Relaxed surfaces of SrBe3O4 (P6322)

Miller indices refer to the conventional cell with roughly a = 4.6 Å, c = 8.9 Å. A slab's termination, or an adsorbate's site, needn't be the most stable one. Unless it was free, the lattice is the bulk crystal's, which may come from another functional.

A (0001) slab (12 Be, 16 O and 4 Sr atoms), relaxed in r2SCAN with the first 16 atoms held:
32
Lattice="4.5862 0 0 -2.2931 3.9718 0 0 0 31.6491" pbc="T T F"
O 2.293 1.324 12.161
Sr 0 2.648 12.161
Be 2.293 1.324 13.758
Be 0 0 14.392
O 1.534 0 14.392
O -0.767 1.328 14.392
O 1.526 2.644 14.392
Be 0 2.648 15.026
Sr 2.293 1.324 16.623
O 0 2.648 16.623
Be 0 2.648 18.219
Be 0 0 18.853
O 3.053 0 18.853
O 0.767 1.328 18.853
O -1.526 2.644 18.853
Be 2.293 1.324 19.488
O 0 2.648 7.673
Sr 2.293 1.324 7.773
Be 0 2.648 9.258
Be 0 0 9.925
O 3.051 0.006 9.928
O 0.773 1.326 9.928
O 3.055 2.64 9.928
Be 2.293 1.324 10.575
Sr 0 2.648 21.019
O 2.293 1.324 21.102
Be 2.293 1.324 22.789
O -0.74 1.342 23.326
O 1.501 2.66 23.326
O -0.761 3.942 23.326
Be 0 0 23.409
Be 0 2.648 23.645

A (0001) slab (24 Be, 32 O and 8 Sr atoms), relaxed in r2SCAN:
64
Lattice="4.5862 0 0 0 7.9435 0 0 0 33.2455" pbc="T T F"
Sr 4.529 5.693 7.724
O 2.226 6.351 7.705
Be 2.218 6.645 9.249
Be 4.502 2.657 9.611
O 0.675 4.005 9.646
Be 2.226 4.01 9.813
Be 4.486 0.04 9.937
O 3.002 2.687 9.905
O 0.674 6.651 9.929
O 0.656 1.382 10.018
O 2.981 5.317 10.029
O 2.968 7.935 9.961
Be 2.237 1.332 10.478
Be 4.52 5.298 10.537
O 0.075 5.174 12.124
Sr 2.267 6.623 12.107
O 2.269 1.361 12.16
Sr 4.554 2.598 12.286
Be 0.005 5.26 13.725
Be 2.273 1.306 13.76
O 3.808 6.591 14.307
O 3.804 1.305 14.414
O 1.512 2.621 14.445
Be 2.28 3.953 14.409
O 3.816 3.951 14.404
O 1.513 5.278 14.401
O 1.518 7.924 14.384
Be 4.572 7.917 14.374
Be 2.298 6.6 14.99
Be 4.565 2.627 15.07
Sr 2.278 1.303 16.637
Sr 0.015 5.275 16.608
O 2.345 6.609 16.59
O 4.535 2.637 16.656
Be 2.314 6.599 18.175
Be 4.582 2.628 18.255
O 0.78 1.306 18.844
O 3.075 5.276 18.831
O 0.781 6.593 18.8
Be 0.013 7.925 18.837
O 3.063 7.922 18.842
O 3.072 2.619 18.939
Be 2.307 3.945 18.872
O 0.775 3.952 18.861
Be 2.288 1.288 19.52
Be 0.02 5.278 19.486
Sr 2.326 6.57 20.959
O 2.218 1.202 21.122
Sr 0.026 2.651 21.139
O 0.024 5.333 21.085
Be 2.359 1.326 22.709
Be 0.056 5.304 22.767
O 3.899 1.346 23.217
O 1.637 5.354 23.228
O 1.619 2.679 23.317
Be 2.393 4.012 23.308
O 3.911 3.963 23.284
O 3.877 6.659 23.34
Be 0.067 0.038 23.432
O 1.618 0.033 23.6
Be 2.378 6.629 23.635
Be 0.075 2.673 23.997
Sr 2.35 1.722 25.522
O 0.067 2.379 25.54

A (10-10) slab (18 Be, 24 O and 6 Sr atoms), relaxed in r2SCAN:
48
Lattice="4.5862 0 0 0 8.9228 0 0 0 25.9999" pbc="T T F"
O 1.366 0.196 7.699
O 3.22 4.266 7.699
Sr 0 2.231 7.839
Be 4.416 5.202 8.05
O 0 6.692 8.116
Be 0.17 8.183 8.05
Be 2.215 0.016 8.947
Be 2.371 4.445 8.947
O 3.75 0.109 8.992
O 0.836 4.352 8.992
O 3.113 4.515 10.34
O 1.473 8.869 10.34
Be 4.55 0.636 10.356
O 0 2.231 10.394
Be 0.036 3.825 10.356
Sr 0 6.692 10.557
O 3.77 0.014 11.671
Sr 2.293 2.231 11.651
O 0.816 4.447 11.671
Be 2.333 5.095 11.678
Be 2.253 8.289 11.678
O 2.293 6.692 11.765
O 1.481 0 13
Be 4.539 0 13
Be 0.048 4.461 13
O 3.105 4.461 13
O 2.293 2.231 14.235
Be 2.253 0.634 14.322
Be 2.333 3.828 14.322
O 0.816 4.475 14.329
Sr 2.293 6.692 14.349
O 3.77 8.909 14.329
Sr 0 2.231 15.443
Be 0.036 5.097 15.643
O 0 6.692 15.606
Be 4.55 8.287 15.643
O 1.473 0.054 15.66
O 3.113 4.408 15.66
O 0.836 4.571 17.008
O 3.75 8.814 17.008
Be 2.371 4.477 17.052
Be 2.215 8.907 17.052
Be 0.17 0.74 17.95
O 0 2.231 17.884
Be 4.416 3.721 17.95
Sr 0 6.692 18.161
O 3.22 4.657 18.3
O 1.366 8.727 18.3

A (10-11) slab (36 Be, 48 O and 12 Sr atoms), relaxed in r2SCAN:
96
Lattice="4.5862 0 0 0 19.5336 0 0 0 26.2856" pbc="T T F"
O 1.671 19.459 7.632
Be 0.307 19.506 7.991
Sr 2.376 17.016 8.103
Sr 0.106 7.235 8.163
O 0.636 4.955 8.438
O 2.936 14.706 8.425
Be 2.078 5.197 8.859
O 1.454 9.198 8.889
Be 4.36 14.98 8.871
O 3.878 19.069 8.932
O 0.116 16.497 9.027
Be 2.345 0.137 9.146
O 2.452 6.697 9.053
Be 4.487 4.131 9.482
Be 0.223 9.837 9.507
Be 2.21 13.913 9.492
O 2.948 4.129 9.554
O 0.67 13.944 9.59
Be 2.295 8.16 9.775
Be 0.088 17.863 9.873
O 2.263 1.424 10.012
O 3.818 8.714 10.095
O 0.05 11.221 10.067
O 1.594 18.407 10.086
Be 2.214 2.945 10.432
Be 4.551 12.758 10.474
O 0.674 3.517 10.698
O 2.991 13.298 10.711
Sr 2.367 10.794 11.009
Sr 4.559 1.011 11.07
Be 0.008 8.111 11.304
O 1.54 8.057 11.274
O 3.876 17.833 11.294
Be 2.337 17.891 11.318
Sr 2.295 5.526 11.714
Sr 0.017 15.302 11.77
O 2.99 3.08 11.963
O 0.718 12.886 11.986
Be 4.535 3.588 12.181
Be 2.265 13.367 12.204
O 3.838 7.592 12.521
O 1.562 17.387 12.548
Be 2.312 8.172 12.75
Be 0.03 17.955 12.786
O 0.002 5.045 12.868
O 2.324 14.822 12.903
O 0.696 2.461 13.143
Be 2.235 2.461 13.143
O 3.015 12.227 13.143
Be 4.554 12.227 13.143
O 2.324 9.633 13.382
O 0.002 19.41 13.417
Be 0.03 6.5 13.499
Be 2.312 16.283 13.535
O 1.562 7.068 13.738
O 3.838 16.863 13.764
Be 4.535 1.334 14.105
Be 2.265 11.088 14.081
O 2.99 1.841 14.323
O 0.718 11.569 14.299
Sr 0.017 9.153 14.516
Sr 2.295 18.929 14.571
Be 2.337 6.564 14.967
O 3.876 6.622 14.991
Be 0.008 16.344 14.981
O 1.54 16.398 15.012
Sr 4.559 3.91 15.215
Sr 2.367 13.661 15.276
O 0.674 1.404 15.587
O 2.991 11.157 15.574
Be 4.551 11.697 15.812
Be 2.214 1.976 15.853
O 1.594 6.048 16.2
O 0.05 13.234 16.218
O 3.818 15.741 16.191
O 2.263 3.498 16.273
Be 0.088 6.592 16.412
Be 2.295 16.295 16.511
O 2.948 0.792 16.732
O 0.67 10.511 16.696
Be 4.487 0.79 16.803
Be 2.21 10.542 16.794
Be 0.223 14.618 16.779
Be 2.345 4.785 17.139
O 2.452 17.758 17.233
O 0.116 7.958 17.259
O 3.878 5.386 17.353
Be 4.36 9.475 17.414
O 1.454 15.257 17.397
Be 2.078 19.258 17.426
O 0.636 19.5 17.848
O 2.936 9.749 17.861
Sr 0.106 17.22 18.123
Sr 2.376 7.439 18.183
Be 0.307 4.949 18.295
O 1.671 4.996 18.654

A (10-12) slab (24 Be, 32 O and 8 Sr atoms), relaxed in r2SCAN with the first 25 atoms held:
64
Lattice="4.5862 0 0 0 11.9463 0 0 0 27.2661" pbc="T T F"
O 3.06 1.574 11.649
O 3.819 7.548 11.649
Be 0 2.045 12.074
Sr 2.293 4.118 12.147
O 0 10.091 12.147
O 0.759 0.691 12.641
Be 2.293 0.691 12.641
Be 0 6.664 12.641
O 1.534 6.664 12.641
O 0 3.238 13.135
Sr 2.293 9.211 13.135
Be 0 11.284 13.208
O 3.819 5.781 13.633
O 3.06 11.754 13.633
Be 2.293 6.258 14.052
Be 0 4.43 14.197
O 1.526 4.907 14.616
O 0.767 10.88 14.616
Be 2.293 11.351 15.04
Sr 0 1.477 15.113
O 2.293 7.45 15.113
Be 2.293 4.024 15.608
O 3.827 4.024 15.608
Be 0 9.997 15.608
O 3.053 9.997 15.608
O 3.819 11.161 7.877
Be 4.565 10.027 8.433
Be 2.429 11.423 8.379
O 1.506 10.107 8.636
O 0.655 4.453 8.854
Sr 0.05 6.681 9.311
O 2.188 0.627 9.362
Be 2.073 4.546 9.37
Be 4.514 3.37 9.627
O 3.841 9.141 9.561
Be 2.293 9.221 9.596
O 2.977 3.344 9.705
O 2.4 5.9 10.118
Sr 4.552 0.066 10.174
Be 2.232 1.957 10.204
O 0.721 2.48 10.65
O 1.532 8.393 10.653
Be 0.012 8.906 11.073
Be 2.317 7.081 11.235
Sr 4.585 6.706 16.04
O 2.284 0.646 16.082
Be 2.266 8.66 16.195
O 0.726 9.021 16.504
O 1.553 3.159 16.647
Be 0.041 3.668 17.003
Be 2.321 1.753 17.184
O 3.85 2.24 17.627
O 2.962 8.271 17.625
Be 4.478 8.867 17.997
O 0.076 4.794 18.146
Sr 2.206 10.779 18.157
Be 0.237 1.42 18.36
O 0.624 7.411 18.564
Be 2.163 7.362 18.613
O 1.636 1.368 18.651
O 4.493 10.306 18.652
Be 4.316 6.192 18.848
Sr 2.322 4.007 18.949
O 2.888 6.242 19.364

A (10-13) slab (60 Be, 80 O and 20 Sr atoms), relaxed in r2SCAN:
160
Lattice="4.5862 0 0 0 29.7718 0 0 0 27.3036" pbc="T T F"
O 1.65 0.211 7.775
Be 0.258 29.743 7.881
O 4.475 2.993 8.296
O 2.936 6.992 8.276
O 0.659 21.916 8.339
O 2.38 17.94 8.356
O 3.898 28.815 8.544
Sr 2.19 2.444 8.612
Sr 0.095 17.282 8.666
Be 4.353 6.966 8.822
O 1.501 13.929 8.782
O 0.662 5.726 8.903
Be 2.195 5.797 8.867
Be 4.509 20.704 8.903
Be 2.084 21.925 8.861
O 2.974 20.689 8.996
Be 0.046 27.533 8.997
Be 2.319 29.137 8.958
Sr 2.349 9.069 9.145
Be 2.252 12.671 9.051
Sr 0.086 24.023 9.15
Be 4.484 4.247 9.212
O 1.551 27.639 9.176
O 3.775 12.76 9.349
Be 0.112 14.042 9.341
Be 2.273 19.179 9.262
O 2.983 4.777 9.743
O 0.695 19.622 9.714
O 0.119 8.194 9.773
O 1.535 11.478 9.787
O 2.431 23.19 9.75
Be 4.584 11.586 9.943
O 3.872 26.505 9.858
Be 2.324 26.563 9.938
O 2.274 0.135 10.406
O 4.438 15.157 10.381
O 0.724 3.801 10.674
O 3.836 10.548 10.779
O 3.011 18.763 10.776
O 1.582 25.525 10.788
Be 2.277 4.074 11.03
Be 0.054 9.126 11.097
Be 4.579 19.009 11.055
Be 2.371 24.094 11.096
Sr 2.256 14.346 11.169
Sr 4.567 29.13 11.185
O 3.014 2.62 11.294
Be 4.546 2.659 11.298
Be 2.307 10.976 11.256
O 0.717 17.537 11.324
Be 0.059 25.906 11.297
Be 2.25 17.614 11.373
Sr 0.035 5.977 11.519
Be 2.267 1.227 11.587
O 1.567 9.537 11.609
Be 4.518 16.183 11.646
Sr 2.344 20.94 11.552
O 3.89 24.475 11.594
O 0.739 1.607 12.134
O 3.017 16.564 12.221
O 2.389 4.976 12.381
O 3.872 8.449 12.373
Be 2.339 8.458 12.404
O 0.143 19.935 12.386
Be 0.062 23.403 12.408
O 1.596 23.393 12.361
O 2.243 12.025 12.458
O 0.012 26.901 12.53
O 3.043 0.611 12.952
O 0.722 15.505 12.952
O 1.584 7.395 13.198
O 3.883 22.358 13.217
Be 4.576 0.96 13.438
Sr 4.579 10.88 13.387
Sr 2.31 25.825 13.432
Be 2.252 15.862 13.493
Be 2.362 5.99 13.579
Be 0.077 20.946 13.591
Be 0.077 7.815 13.713
O 3.003 14.381 13.652
Be 4.539 14.381 13.652
Be 2.362 22.772 13.725
O 0.737 29.267 13.652
Be 2.273 29.267 13.652
Be 2.252 12.9 13.81
Sr 2.31 2.937 13.872
Sr 4.579 17.882 13.917
Be 4.576 27.802 13.865
O 3.883 6.404 14.086
O 1.584 21.366 14.106
O 0.722 13.257 14.352
O 3.043 28.15 14.352
O 0.012 1.861 14.774
O 2.243 16.737 14.846
Be 0.062 5.358 14.896
O 1.596 5.369 14.943
O 0.143 8.827 14.918
Be 2.339 20.303 14.9
O 3.872 20.313 14.93
O 2.389 23.786 14.922
O 3.017 12.198 15.082
O 0.739 27.155 15.17
O 3.89 4.287 15.71
Be 4.518 12.579 15.658
O 1.567 19.224 15.694
Be 2.267 27.535 15.716
Sr 2.344 7.822 15.751
Sr 0.035 22.785 15.784
Be 2.25 11.148 15.931
Be 0.059 2.856 16.007
O 0.717 11.224 15.98
Be 2.307 17.786 16.048
O 3.014 26.142 16.01
Be 4.546 26.103 16.006
Sr 2.256 14.416 16.135
Sr 4.567 29.404 16.119
Be 2.371 4.668 16.208
Be 4.579 9.753 16.249
Be 0.054 19.635 16.207
Be 2.277 24.688 16.273
O 1.582 3.237 16.515
O 3.011 9.998 16.527
O 3.836 18.213 16.525
O 0.724 24.961 16.629
O 4.438 13.605 16.922
O 2.274 28.626 16.898
Be 2.324 2.198 17.366
O 3.872 2.257 17.445
Be 4.584 17.176 17.36
O 1.535 17.284 17.517
O 0.119 20.568 17.53
O 2.431 5.571 17.553
O 0.695 9.14 17.59
O 2.983 23.985 17.561
Be 2.273 9.583 18.042
Be 0.112 14.719 17.963
O 3.775 16.002 17.955
O 1.551 1.123 18.128
Be 4.484 24.515 18.092
Sr 0.086 4.739 18.154
Sr 2.349 19.693 18.158
Be 0.046 1.229 18.306
O 2.974 8.073 18.307
Be 2.252 16.091 18.252
Be 2.319 29.396 18.346
Be 2.084 6.837 18.442
Be 4.509 8.058 18.401
O 0.662 23.036 18.401
Be 2.195 22.965 18.436
O 1.501 14.833 18.522
Be 4.353 21.796 18.481
Sr 0.095 11.48 18.638
Sr 2.19 26.318 18.691
O 3.898 29.718 18.759
O 2.38 10.822 18.948
O 0.659 6.846 18.965
O 2.936 21.77 19.027
O 4.475 25.769 19.008
Be 0.258 28.791 19.423
O 1.65 28.551 19.529
